Relaxed point defects in Al4O4C (Cmc21)

Each is one defect in a periodic cell, named by the atoms that it adds and removes. Nearby atoms may have rearranged, and its site needn't be the most stable one. Unless it was free, the lattice is the bulk crystal's, which may come from another functional.

One O vacancy (Al32C8O31, charge +2), loosely relaxed in r2SCAN:
71
Lattice="5.7378 8.5386 0 5.7378 -8.5386 0 5.7378 0 -9.0947" pbc="T T T"
Al 9.932 -5.672 -9.004
Al 13.017 -5.673 -9.004
Al 10.186 -1.402 -9.009
Al 12.767 -1.402 -9.01
Al 9.905 2.817 -8.998
Al 13.044 2.818 -8.999
Al 7.279 -0.956 -8.907
Al 15.67 -0.959 -8.907
O 8.602 -4.759 -8.231
O 5.737 -0.511 -8.212
O 11.477 -0.471 -8.213
O 8.609 3.779 -8.231
C 11.475 2.618 -7.958
C 11.475 -5.96 -7.936
C 8.653 -1.638 -7.904
C 14.298 -1.64 -7.902
Al 8.592 -3.415 -7.109
Al 11.475 0.877 -7.103
Al 8.62 5.121 -7.108
Al 5.736 0.885 -7.034
Al 11.474 -4.785 -6.365
Al 11.476 3.749 -6.353
Al 8.638 -0.516 -6.295
Al 14.311 -0.517 -6.295
O 7.145 -3.699 -6.061
O 10.067 -3.699 -6.07
O 10.022 0.577 -6.058
O 12.928 0.577 -6.056
O 7.144 4.838 -6.07
O 10.069 4.84 -6.063
O 4.276 0.543 -6.043
O 7.197 0.544 -6.043
O 8.614 -1.655 -4.91
O 5.737 2.633 -4.913
O 11.474 2.612 -4.937
O 8.598 6.883 -4.909
Al 7.285 -2.866 -4.454
Al 9.894 -2.875 -4.472
Al 10.175 1.405 -4.463
Al 12.773 1.404 -4.462
Al 7.316 5.664 -4.473
Al 9.927 5.67 -4.455
Al 4.419 1.404 -4.448
Al 7.054 1.403 -4.447
O 11.473 0.449 -3.668
O 8.604 -3.787 -3.65
O 5.736 0.514 -3.627
O 8.606 4.753 -3.65
C 8.593 -6.877 -3.423
C 11.475 -2.655 -3.391
C 5.737 -2.608 -3.4
C 8.618 1.663 -3.423
Al 8.54 -5.153 -2.576
Al 5.737 -0.874 -2.56
Al 11.474 -0.891 -2.564
Al 8.672 3.386 -2.575
Al 5.736 4.389 -2.219
Al 2.897 0.529 -1.872
Al 8.577 0.531 -1.872
Al 5.737 -3.743 -1.816
O 7.152 3.612 -1.55
O 4.345 -4.845 -1.506
O 7.129 -4.846 -1.505
O 1.449 -0.561 -1.511
O 4.264 -0.575 -1.517
O 7.211 -0.574 -1.518
O 10.025 -0.56 -1.511
O 4.322 3.612 -1.55
O 5.739 -2.614 -0.392
O 2.824 1.593 -0.379
O 8.65 1.594 -0.378

One C vacancy (Al32C7O32, charge -4), loosely relaxed in r2SCAN:
71
Lattice="5.7378 8.5386 0 5.7378 -8.5386 0 5.7378 0 -9.0947" pbc="T T T"
Al 7.046 -1.351 -8.961
Al 10.156 -1.376 -9.038
Al 12.794 -1.374 -9.037
Al 15.903 -1.353 -8.962
Al 9.889 2.893 -9.028
Al 13.062 2.895 -9.027
Al 10.193 -5.727 -8.797
Al 12.754 -5.722 -8.795
O 11.475 -0.43 -8.255
O 8.604 -4.741 -8.243
O 8.61 3.796 -8.244
O 5.736 -0.583 -8.062
C 11.475 2.647 -7.97
C 8.629 -1.656 -7.948
C 14.32 -1.657 -7.948
Al 5.736 1.089 -7.292
Al 8.675 -3.427 -7.127
Al 11.475 0.906 -7.127
Al 8.539 5.111 -7.127
Al 11.474 -4.924 -6.561
Al 11.476 3.773 -6.392
Al 8.571 -0.522 -6.346
Al 14.378 -0.524 -6.345
O 7.163 -3.704 -6.072
O 10.025 0.548 -6.068
O 12.925 0.548 -6.069
O 10.051 4.834 -6.073
O 10.09 -3.688 -6.047
O 4.314 0.442 -5.957
O 7.159 0.444 -5.958
O 7.123 4.851 -6.047
O 11.475 2.6 -4.988
O 8.634 -1.679 -4.932
O 8.579 6.858 -4.931
O 5.737 2.68 -4.797
Al 7.313 -2.882 -4.459
Al 9.946 -2.899 -4.471
Al 4.449 1.418 -4.477
Al 7.024 1.417 -4.476
Al 10.156 1.404 -4.474
Al 12.796 1.405 -4.475
Al 7.268 5.638 -4.47
Al 9.9 5.655 -4.458
O 8.631 -3.802 -3.665
O 11.476 0.505 -3.655
O 8.583 4.735 -3.665
O 5.736 0.512 -3.577
C 8.602 -6.868 -3.431
C 5.738 -2.659 -3.419
C 11.476 -2.559 -3.399
C 8.61 1.67 -3.432
Al 5.738 -0.918 -2.572
Al 8.604 -5.145 -2.517
Al 11.475 -0.838 -2.522
Al 8.609 3.392 -2.517
Al 2.877 0.547 -1.83
Al 8.598 0.548 -1.83
Al 5.738 4.832 -1.825
Al 5.737 -3.813 -1.736
O 4.241 -0.612 -1.574
O 7.233 -0.609 -1.572
O 4.271 -4.776 -1.528
O 7.204 -4.775 -1.526
O 1.469 -0.553 -1.499
O 10.005 -0.553 -1.499
O 4.353 3.751 -1.535
O 7.122 3.751 -1.534
O 5.738 -2.494 -0.49
O 3.042 1.64 -0.477
O 8.439 1.645 -0.477
O 5.737 5.975 -0.425

One C vacancy (Al32C7O32, charge +2), loosely relaxed in r2SCAN:
71
Lattice="5.7378 8.5386 0 5.7378 -8.5386 0 5.7378 0 -9.0947" pbc="T T T"
Al 9.941 -5.712 -9.077
Al 13.008 -5.713 -9.076
Al 7.062 -1.385 -9.048
Al 10.165 -1.403 -9.021
Al 12.784 -1.403 -9.021
Al 15.888 -1.385 -9.048
Al 9.888 2.842 -8.972
Al 13.063 2.842 -8.971
O 5.737 -0.364 -8.309
O 11.474 -0.507 -8.193
O 8.728 -4.854 -8.117
O 8.485 3.684 -8.118
C 8.598 -1.685 -7.977
C 14.352 -1.685 -7.977
C 11.475 2.61 -7.95
Al 8.582 -3.407 -7.112
Al 11.475 0.863 -7.105
Al 8.63 5.131 -7.112
Al 5.737 0.733 -6.994
Al 8.653 -0.547 -6.396
Al 14.297 -0.547 -6.397
Al 11.475 3.741 -6.356
O 9.971 -7.975 -6.116
Al 11.475 -4.558 -6.05
O 7.145 -3.709 -6.064
O 7.241 0.565 -6.116
O 10.013 0.565 -6.068
O 12.937 0.566 -6.069
O 10.068 4.83 -6.065
O 10.033 -3.637 -6.02
O 7.181 4.901 -6.019
O 5.737 2.487 -5.19
O 8.576 -1.622 -4.941
O 11.475 2.614 -4.944
O 8.636 6.916 -4.942
Al 7.274 -2.856 -4.468
Al 4.388 1.362 -4.484
Al 7.087 1.362 -4.484
Al 10.167 1.412 -4.468
Al 12.783 1.411 -4.468
Al 9.94 5.683 -4.47
Al 9.872 -2.779 -4.388
Al 7.341 5.76 -4.387
O 5.738 0.502 -3.706
O 11.475 0.481 -3.67
O 8.586 -3.733 -3.619
O 8.629 4.806 -3.619
C 8.612 -6.851 -3.416
C 5.738 -2.575 -3.413
C 11.475 -2.647 -3.391
C 8.601 1.689 -3.416
Al 8.61 -5.116 -2.555
Al 11.475 -0.874 -2.573
Al 5.737 -0.842 -2.565
Al 8.603 3.423 -2.555
Al 5.738 -3.712 -1.846
Al 2.873 0.513 -1.849
Al 8.601 0.514 -1.85
Al 5.738 4.78 -1.759
O 1.475 -0.577 -1.559
O 9.998 -0.577 -1.559
O 4.365 -4.845 -1.517
O 7.11 -4.846 -1.516
O 4.287 -0.541 -1.518
O 7.188 -0.541 -1.518
O 4.298 3.722 -1.457
O 7.178 3.723 -1.456
O 5.737 -2.628 -0.396
O 2.817 1.632 -0.402
O 8.657 1.633 -0.402
O 5.737 5.965 -0.386

One C vacancy (Al32C7O32, charge -2), loosely relaxed in r2SCAN:
71
Lattice="5.7378 8.5386 0 5.7378 -8.5386 0 5.7378 0 -9.0947" pbc="T T T"
Al 7.054 -1.39 -8.992
Al 10.162 -1.393 -9.029
Al 12.787 -1.391 -9.029
Al 15.897 -1.389 -8.993
Al 9.954 2.905 -9.028
Al 12.996 2.903 -9.028
Al 9.917 -5.882 -8.795
Al 13.034 -5.879 -8.785
O 8.551 -4.779 -8.185
O 11.474 -0.45 -8.246
O 8.664 3.766 -8.185
O 5.738 -0.631 -8.093
C 8.623 -1.674 -7.959
C 14.328 -1.67 -7.96
C 11.475 2.628 -7.941
Al 5.742 1.035 -7.441
Al 8.626 -3.418 -7.103
Al 11.475 0.881 -7.112
Al 8.59 5.126 -7.103
Al 11.48 -4.711 -6.529
Al 8.561 -0.513 -6.377
Al 14.39 -0.509 -6.378
Al 11.476 3.76 -6.366
O 10.016 0.539 -6.063
O 12.933 0.54 -6.064
O 4.304 0.581 -6.119
O 7.169 0.57 -6.113
O 7.148 -3.705 -6.039
O 10.049 -3.649 -6.013
O 10.067 4.837 -6.041
O 7.165 4.897 -6.014
O 5.739 2.636 -5.057
O 11.474 2.596 -4.972
O 8.57 -1.643 -4.925
O 8.646 6.899 -4.925
Al 4.438 1.434 -4.554
Al 7.035 1.429 -4.553
Al 10.155 1.401 -4.472
Al 12.795 1.403 -4.473
Al 7.289 -2.878 -4.434
Al 9.904 -2.845 -4.431
Al 7.309 5.699 -4.431
Al 9.924 5.66 -4.435
O 5.734 0.511 -3.683
O 8.596 -3.757 -3.582
O 11.476 0.518 -3.638
O 8.615 4.782 -3.585
C 8.623 -6.852 -3.443
C 5.737 -2.666 -3.364
C 11.475 -2.548 -3.408
C 8.588 1.686 -3.443
Al 5.737 -0.881 -2.601
Al 8.576 -5.148 -2.478
Al 11.475 -0.83 -2.521
Al 8.634 3.392 -2.482
Al 2.901 0.537 -1.847
Al 8.573 0.536 -1.848
Al 5.738 4.836 -1.846
Al 5.736 -3.817 -1.719
O 4.272 -0.599 -1.563
O 7.201 -0.598 -1.564
O 1.481 -0.542 -1.506
O 9.993 -0.543 -1.506
O 4.348 3.758 -1.527
O 7.127 3.757 -1.527
O 4.338 -4.902 -1.392
O 7.132 -4.903 -1.388
O 3.049 1.666 -0.48
O 8.425 1.663 -0.479
O 5.737 -2.576 -0.409
O 5.738 5.956 -0.444

One C vacancy (Al32C7O32, charge -3, atomic moments summing to 0.4 μB), relaxed in r2SCAN:
71
Lattice="5.7378 8.5386 0 5.7378 -8.5386 0 5.7378 0 -9.0947" pbc="T T T"
Al 7.051 -1.374 -8.976
Al 10.158 -1.382 -9.031
Al 12.792 -1.381 -9.031
Al 15.9 -1.374 -8.976
Al 9.913 2.899 -9.027
Al 13.039 2.9 -9.026
Al 10.068 -5.805 -8.804
Al 12.883 -5.804 -8.8
O 8.586 -4.755 -8.217
O 11.475 -0.446 -8.244
O 8.629 3.785 -8.218
O 5.737 -0.614 -8.075
C 8.626 -1.666 -7.953
C 14.324 -1.665 -7.953
C 11.475 2.635 -7.961
Al 5.739 1.059 -7.371
Al 8.654 -3.422 -7.114
Al 11.475 0.892 -7.119
Al 8.56 5.118 -7.114
Al 11.476 -4.838 -6.555
Al 8.567 -0.518 -6.36
Al 14.383 -0.517 -6.36
Al 11.476 3.764 -6.381
O 7.156 -3.708 -6.058
O 10.021 0.544 -6.066
O 12.929 0.544 -6.066
O 10.058 4.831 -6.058
O 10.073 -3.678 -6.033
O 4.307 0.51 -6.031
O 7.166 0.507 -6.03
O 7.14 4.863 -6.033
O 11.475 2.596 -4.981
O 8.605 -1.664 -4.93
O 5.738 2.656 -4.919
O 8.608 6.875 -4.93
Al 7.3 -2.878 -4.451
Al 9.926 -2.879 -4.454
Al 4.444 1.421 -4.508
Al 7.032 1.421 -4.509
Al 10.155 1.401 -4.473
Al 12.796 1.402 -4.474
Al 7.285 5.662 -4.455
Al 9.911 5.66 -4.451
O 8.609 -3.78 -3.625
O 5.738 0.513 -3.624
O 11.476 0.511 -3.645
O 8.601 4.759 -3.626
C 8.61 -6.861 -3.434
C 5.737 -2.651 -3.396
C 11.475 -2.558 -3.404
C 8.603 1.678 -3.434
Al 5.737 -0.892 -2.578
Al 8.587 -5.146 -2.499
Al 11.475 -0.839 -2.523
Al 8.624 3.393 -2.5
Al 2.881 0.548 -1.832
Al 8.593 0.548 -1.832
Al 5.737 4.831 -1.834
Al 5.737 -3.802 -1.741
O 4.257 -0.591 -1.56
O 7.217 -0.591 -1.56
O 4.311 -4.834 -1.468
O 7.163 -4.834 -1.467
O 1.474 -0.551 -1.503
O 10 -0.551 -1.503
O 4.348 3.752 -1.531
O 7.127 3.753 -1.53
O 5.738 -2.532 -0.451
O 3.006 1.674 -0.476
O 8.469 1.674 -0.476
O 5.737 5.963 -0.433

One C vacancy (Al32C7O32, charge +1, atomic moments summing to 0.4 μB), loosely relaxed in r2SCAN:
71
Lattice="5.7378 8.5386 0 5.7378 -8.5386 0 5.7378 0 -9.0947" pbc="T T T"
Al 7.053 -1.372 -9.011
Al 10.162 -1.408 -9.019
Al 12.787 -1.408 -9.018
Al 15.896 -1.373 -9.011
Al 9.857 2.857 -8.976
Al 13.093 2.858 -8.975
O 8.787 -4.857 -8.159
O 11.474 -0.5 -8.203
O 5.737 -0.369 -8.241
O 8.424 3.678 -8.159
C 8.603 -1.681 -7.96
C 14.347 -1.684 -7.96
C 11.475 2.616 -7.971
Al 8.637 -3.43 -7.116
Al 11.475 0.87 -7.11
Al 8.574 5.105 -7.116
Al 5.736 0.881 -7.036
Al 8.621 -0.521 -6.382
Al 14.328 -0.523 -6.383
Al 11.475 3.742 -6.374
O 9.99 -7.913 -6.09
Al 11.473 -4.737 -6.144
O 7.163 -3.727 -6.088
O 7.222 0.63 -6.092
O 10.011 0.572 -6.07
O 12.94 0.571 -6.07
O 10.048 4.81 -6.088
O 10.073 -3.673 -6.023
O 7.139 4.862 -6.021
O 8.588 -1.63 -4.95
O 11.475 2.613 -4.957
O 8.624 6.907 -4.952
O 5.737 2.606 -4.85
Al 7.294 -2.869 -4.489
Al 10.165 1.412 -4.465
Al 12.785 1.412 -4.466
Al 9.921 5.67 -4.49
Al 9.908 -2.806 -4.423
Al 4.411 1.388 -4.432
Al 7.064 1.39 -4.432
Al 7.305 5.73 -4.422
O 8.608 -3.75 -3.653
O 5.738 0.445 -3.699
O 11.475 0.491 -3.662
O 8.607 4.79 -3.651
C 8.602 -6.863 -3.401
C 5.738 -2.602 -3.448
C 11.475 -2.61 -3.374
C 8.611 1.676 -3.399
Al 8.623 -5.113 -2.567
Al 5.738 -0.884 -2.568
Al 11.475 -0.858 -2.553
Al 8.591 3.426 -2.566
Al 5.738 -3.718 -1.869
Al 2.871 0.506 -1.841
Al 8.604 0.506 -1.84
Al 5.738 4.8 -1.759
O 4.34 -4.807 -1.555
O 7.136 -4.806 -1.558
O 1.466 -0.565 -1.525
O 4.28 -0.566 -1.525
O 7.194 -0.566 -1.524
O 10.008 -0.566 -1.525
O 4.302 3.733 -1.462
O 7.174 3.734 -1.461
O 5.737 -2.623 -0.415
O 2.825 1.627 -0.41
O 8.652 1.628 -0.408
O 5.738 5.97 -0.363
Al 4.28 -5.755 -0.043
Al 7.197 -5.757 -0.048

One C vacancy (Al32C7O32, charge -1, atomic moments summing to 0.3 μB), loosely relaxed in r2SCAN:
71
Lattice="5.7378 8.5386 0 5.7378 -8.5386 0 5.7378 0 -9.0947" pbc="T T T"
Al 7.069 -1.391 -9.008
Al 10.178 -1.394 -9.024
Al 12.8 -1.39 -9.029
Al 15.909 -1.422 -9.006
Al 9.93 2.893 -9.014
Al 12.999 2.881 -9.013
Al 13.038 -5.966 -8.895
Al 9.927 -5.695 -8.784
O 8.513 -4.739 -8.163
O 11.488 -0.461 -8.232
O 8.572 3.687 -8.159
O 5.738 -0.599 -8.138
C 8.628 -1.651 -7.956
C 14.343 -1.702 -7.974
C 11.46 2.621 -7.941
Al 5.832 0.971 -7.343
Al 8.579 -3.376 -7.082
Al 11.478 0.876 -7.107
Al 8.568 5.094 -7.114
Al 11.385 -4.677 -6.484
Al 8.595 -0.514 -6.364
Al 14.39 -0.52 -6.406
Al 11.463 3.756 -6.363
O 4.312 0.608 -6.183
O 12.954 0.547 -6.08
O 7.204 0.579 -6.1
O 7.113 4.88 -6.052
O 7.112 -3.678 -6.037
O 9.996 -3.634 -5.983
O 10.029 0.542 -6.046
O 10.036 4.809 -6.045
O 5.747 2.616 -5.109
O 11.487 2.599 -4.966
O 8.633 6.892 -4.955
O 8.556 -1.632 -4.913
Al 4.443 1.423 -4.576
Al 7.057 1.435 -4.527
Al 10.17 1.409 -4.457
Al 12.806 1.4 -4.484
Al 7.29 5.693 -4.455
Al 7.27 -2.869 -4.43
Al 9.878 -2.826 -4.396
Al 9.911 5.66 -4.444
O 5.74 0.51 -3.707
O 8.571 -3.75 -3.568
O 11.493 0.514 -3.641
O 8.595 4.783 -3.604
C 8.642 -6.858 -3.46
C 5.723 -2.649 -3.367
C 11.47 -2.566 -3.402
C 8.605 1.694 -3.416
Al 5.754 -0.866 -2.598
Al 8.578 -5.155 -2.495
Al 11.487 -0.839 -2.531
Al 8.632 3.41 -2.489
Al 2.922 0.512 -1.879
Al 8.608 0.556 -1.809
Al 5.739 4.815 -1.835
Al 5.746 -3.797 -1.739
O 4.293 -0.599 -1.559
O 7.211 -0.558 -1.547
O 1.495 -0.547 -1.519
O 10.019 -0.538 -1.498
O 7.123 3.718 -1.521
O 4.322 3.765 -1.502
O 4.331 -4.852 -1.382
O 7.107 -4.947 -1.413
O 3.035 1.639 -0.498
O 5.76 -2.587 -0.401
O 8.53 1.679 -0.402
O 5.761 5.942 -0.435

One Al vacancy (Al31C8O32, charge -3), relaxed in r2SCAN:
71
Lattice="5.7378 8.5386 0 5.7378 -8.5386 0 5.7378 0 -9.0947" pbc="T T T"
Al 9.947 -5.607 -9.056
Al 13.032 -5.629 -9
Al 10.297 -1.465 -8.975
Al 7.094 -1.367 -9.023
Al 15.903 -1.376 -8.98
Al 13.047 2.843 -9.004
Al 9.929 2.868 -8.974
O 5.801 -0.414 -8.274
O 8.61 -4.73 -8.233
O 11.388 -0.486 -8.133
O 8.616 3.742 -8.147
C 11.475 -5.919 -7.956
C 8.614 -1.629 -7.951
C 14.509 -1.681 -7.856
C 11.495 2.622 -7.929
Al 8.612 -3.362 -7.134
Al 11.502 0.826 -7.118
Al 5.724 0.88 -7.122
Al 8.627 5.179 -7.117
Al 11.49 -4.773 -6.38
Al 14.359 -0.552 -6.397
Al 8.628 -0.5 -6.386
Al 11.476 3.74 -6.33
O 7.154 -3.704 -6.056
O 10.06 -3.716 -6.058
O 4.26 0.62 -6.077
O 7.188 0.558 -6.072
O 10.007 0.608 -6.029
O 12.965 0.581 -6.032
O 10.028 4.721 -5.967
O 7.155 4.825 -6.031
O 8.612 -1.661 -4.964
O 5.741 2.619 -4.953
O 11.513 2.615 -4.908
O 8.59 6.909 -4.87
Al 9.913 -2.86 -4.469
Al 4.413 1.42 -4.482
Al 7.032 1.362 -4.459
Al 7.291 5.687 -4.455
Al 7.286 -2.853 -4.448
Al 10.173 1.423 -4.442
Al 12.809 1.397 -4.449
Al 9.893 5.667 -4.437
O 5.683 0.463 -3.713
O 8.61 -3.77 -3.648
O 11.491 0.492 -3.646
O 8.571 4.776 -3.598
C 8.622 -6.848 -3.39
C 5.722 -2.626 -3.411
C 11.462 -2.599 -3.409
C 8.593 1.644 -3.437
Al 8.588 3.347 -2.582
Al 8.603 -5.117 -2.527
Al 5.777 -0.87 -2.536
Al 11.488 -0.86 -2.533
Al 5.679 -3.762 -1.807
O 7.246 -0.543 -1.755
Al 2.931 0.517 -1.809
Al 8.587 0.485 -1.794
Al 5.748 4.808 -1.807
O 10.111 3.514 -1.658
O 1.511 -0.558 -1.552
O 7.145 -4.818 -1.511
O 4.308 -0.563 -1.514
O 10.067 -0.517 -1.504
O 4.337 3.726 -1.489
O 7.131 3.687 -1.521
O 2.874 1.69 -0.421
O 8.624 1.695 -0.418
O 5.797 5.974 -0.445
O 5.269 -2.972 -0.341

One Al vacancy (Al31C8O32, charge -2, atomic moments summing to 0.5 μB), loosely relaxed in r2SCAN:
71
Lattice="5.7378 8.5386 0 5.7378 -8.5386 0 5.7378 0 -9.0947" pbc="T T T"
Al 9.937 -5.614 -9.061
Al 15.932 -1.359 -9.053
Al 13.015 -5.65 -9.022
Al 7.101 -1.382 -9.012
Al 13.041 2.844 -9.011
Al 9.92 2.865 -8.994
Al 10.342 -1.471 -8.942
O 8.605 -4.734 -8.235
O 5.774 -0.472 -8.222
O 8.597 3.762 -8.185
O 11.487 -0.568 -8.052
C 11.467 -5.942 -7.964
C 8.633 -1.627 -7.953
C 11.48 2.616 -7.942
C 14.549 -1.67 -7.822
Al 8.615 -3.365 -7.137
Al 11.481 0.826 -7.122
Al 5.729 0.869 -7.11
Al 8.589 5.119 -7.093
Al 11.465 -4.793 -6.389
Al 8.626 -0.506 -6.38
Al 14.311 -0.484 -6.336
Al 11.481 3.75 -6.349
O 7.15 -3.694 -6.065
O 10.058 -3.718 -6.061
O 7.186 0.548 -6.068
O 4.266 0.584 -6.062
O 7.135 4.822 -6.05
O 9.997 0.618 -6.039
O 12.949 0.629 -6.025
O 10.049 4.808 -6.033
O 8.614 -1.659 -4.958
O 5.732 2.608 -4.962
O 11.487 2.646 -4.911
O 8.584 6.894 -4.918
Al 9.913 -2.862 -4.472
Al 4.417 1.411 -4.463
Al 7.031 1.365 -4.463
Al 7.282 5.677 -4.462
Al 7.288 -2.851 -4.449
Al 10.163 1.431 -4.45
Al 12.794 1.442 -4.433
Al 9.903 5.676 -4.438
O 8.61 -3.777 -3.656
O 5.697 0.47 -3.687
O 11.486 0.513 -3.65
O 8.578 4.767 -3.637
C 8.621 -6.863 -3.383
C 5.723 -2.613 -3.409
C 11.466 -2.592 -3.413
C 8.586 1.654 -3.444
Al 11.501 -0.847 -2.554
Al 8.586 3.357 -2.59
Al 8.602 -5.123 -2.536
Al 5.797 -0.865 -2.511
Al 5.68 -3.763 -1.811
Al 2.94 0.507 -1.79
Al 8.579 0.507 -1.82
Al 5.746 4.805 -1.819
O 7.27 -0.565 -1.705
O 10.098 3.531 -1.654
O 7.139 -4.831 -1.525
O 1.505 -0.56 -1.535
O 4.34 -0.549 -1.469
O 10.063 -0.507 -1.524
O 4.333 3.73 -1.498
O 7.134 3.698 -1.526
O 2.869 1.683 -0.408
O 8.615 1.682 -0.415
O 5.774 5.962 -0.437
O 5.324 -2.971 -0.328

One interstitial O atom (Al32C8O33, charge -2), loosely relaxed in r2SCAN:
73
Lattice="5.7378 8.5386 0 5.7378 -8.5386 0 5.7378 0 -9.0947" pbc="T T T"
Al 10.003 2.974 -9.071
Al 9.927 -5.661 -8.957
Al 15.885 -1.464 -9.029
Al 10.11 -1.449 -9.021
Al 12.753 -1.418 -9.013
Al 13.048 2.896 -9.007
Al 7.109 -0.985 -8.896
Al 7.394 2.472 -8.852
O 11.432 -0.481 -8.247
O 8.596 -4.794 -8.144
O 5.55 -0.581 -8.073
O 7.602 0.735 -8.114
O 8.636 3.615 -8.12
C 8.601 -1.766 -7.963
C 14.303 -1.741 -7.979
C 11.5 2.625 -7.969
C 11.442 -5.882 -7.905
Al 8.609 -3.419 -7.055
Al 5.895 0.862 -7.134
Al 11.433 0.873 -7.14
Al 8.577 5.055 -7.125
Al 8.488 -0.396 -6.552
Al 14.379 -0.527 -6.407
Al 11.48 3.744 -6.371
Al 11.46 -4.809 -6.334
O 12.905 0.516 -6.109
O 4.279 0.575 -6.079
O 9.95 0.605 -6.114
O 10.069 4.826 -6.074
O 7.15 -3.752 -6.008
O 10.06 -3.741 -5.998
O 7.146 4.813 -6.042
O 7.059 0.4 -5.778
O 8.621 -1.678 -4.998
O 11.423 2.579 -4.994
O 8.642 6.877 -4.973
O 5.749 2.628 -4.886
Al 4.403 1.425 -4.514
Al 10.11 1.376 -4.493
Al 12.752 1.395 -4.519
Al 7.314 5.696 -4.479
Al 9.947 5.668 -4.472
Al 7.334 -2.859 -4.436
Al 9.914 -2.845 -4.433
Al 6.991 1.389 -4.334
O 11.436 0.488 -3.69
O 8.623 4.777 -3.653
O 8.62 -3.755 -3.556
C 8.572 -6.823 -3.527
O 5.638 0.554 -3.51
C 5.756 -2.638 -3.389
C 11.513 -2.539 -3.438
C 8.6 1.682 -3.376
Al 5.711 -0.9 -2.536
Al 11.481 -0.831 -2.525
Al 8.628 3.424 -2.54
Al 8.622 -5.174 -2.437
Al 2.923 0.553 -1.964
Al 5.789 -3.812 -1.769
Al 8.595 0.537 -1.798
Al 5.821 4.913 -1.825
O 4.212 -0.641 -1.551
O 4.327 -4.83 -1.484
O 7.187 -0.556 -1.51
O 9.99 -0.546 -1.513
O 1.442 -0.37 -1.532
O 7.171 3.748 -1.509
O 4.39 3.913 -1.503
O 7.137 -4.923 -1.424
O 3.141 1.87 -0.799
O 5.817 6.081 -0.487
O 5.726 -2.603 -0.425
O 8.597 1.674 -0.398

One interstitial O atom (Al32C8O33, charge -1, atomic moments summing to 0.7 μB), loosely relaxed in r2SCAN:
73
Lattice="5.7378 8.5386 0 5.7378 -8.5386 0 5.7378 0 -9.0947" pbc="T T T"
Al 10.005 2.975 -9.054
Al 13.105 -5.909 -8.987
Al 9.89 -5.686 -9.03
Al 15.873 -1.502 -9.001
Al 10.111 -1.399 -9.016
Al 12.742 -1.43 -9.011
Al 13.04 2.906 -9.009
Al 7.037 -0.998 -8.902
O 7.162 0.952 -8.403
O 8.625 -4.735 -8.207
O 11.442 -0.469 -8.243
O 8.613 3.646 -8.139
C 14.281 -1.745 -7.973
C 11.505 2.629 -7.954
C 11.396 -5.842 -7.905
C 8.584 -1.635 -7.926
O 5.529 -0.727 -7.93
Al 8.604 -3.373 -7.098
Al 5.82 0.801 -7.111
Al 11.451 0.873 -7.123
Al 8.588 5.066 -7.11
Al 14.372 -0.533 -6.405
Al 11.492 3.749 -6.365
Al 11.491 -4.796 -6.271
Al 8.583 -0.519 -6.33
O 12.918 0.522 -6.097
O 4.269 0.594 -6.078
O 9.991 0.58 -6.062
O 10.074 4.816 -6.07
O 7.167 -3.732 -6.033
O 10.07 -3.724 -6.039
O 7.162 4.81 -6.023
O 7.147 0.468 -5.881
O 11.456 2.596 -4.974
O 8.654 6.883 -4.969
O 8.629 -1.694 -4.924
O 5.757 2.615 -4.88
Al 4.414 1.408 -4.492
Al 10.15 1.401 -4.458
Al 12.777 1.393 -4.505
Al 7.328 5.712 -4.464
Al 9.949 5.665 -4.474
Al 7.331 -2.91 -4.425
Al 9.929 -2.89 -4.424
Al 7.025 1.381 -4.368
O 11.464 0.502 -3.657
O 8.627 4.776 -3.652
O 8.63 -3.805 -3.583
O 5.683 0.507 -3.577
C 8.593 -6.842 -3.503
C 5.76 -2.647 -3.396
C 11.51 -2.551 -3.439
C 8.61 1.661 -3.374
Al 5.729 -0.907 -2.551
Al 8.614 3.411 -2.562
Al 11.49 -0.841 -2.524
Al 8.651 -5.193 -2.443
Al 2.925 0.536 -1.945
Al 5.765 -3.79 -1.788
Al 8.6 0.514 -1.792
Al 5.824 4.908 -1.824
O 4.244 -0.628 -1.554
O 1.482 -0.459 -1.554
O 4.339 -4.86 -1.523
O 7.196 -0.585 -1.515
O 10.021 -0.536 -1.469
O 7.166 3.736 -1.519
O 4.388 3.918 -1.491
O 7.135 -4.895 -1.448
O 3.157 1.862 -0.781
O 5.826 6.072 -0.479
O 5.691 -2.615 -0.408
O 8.578 1.663 -0.391
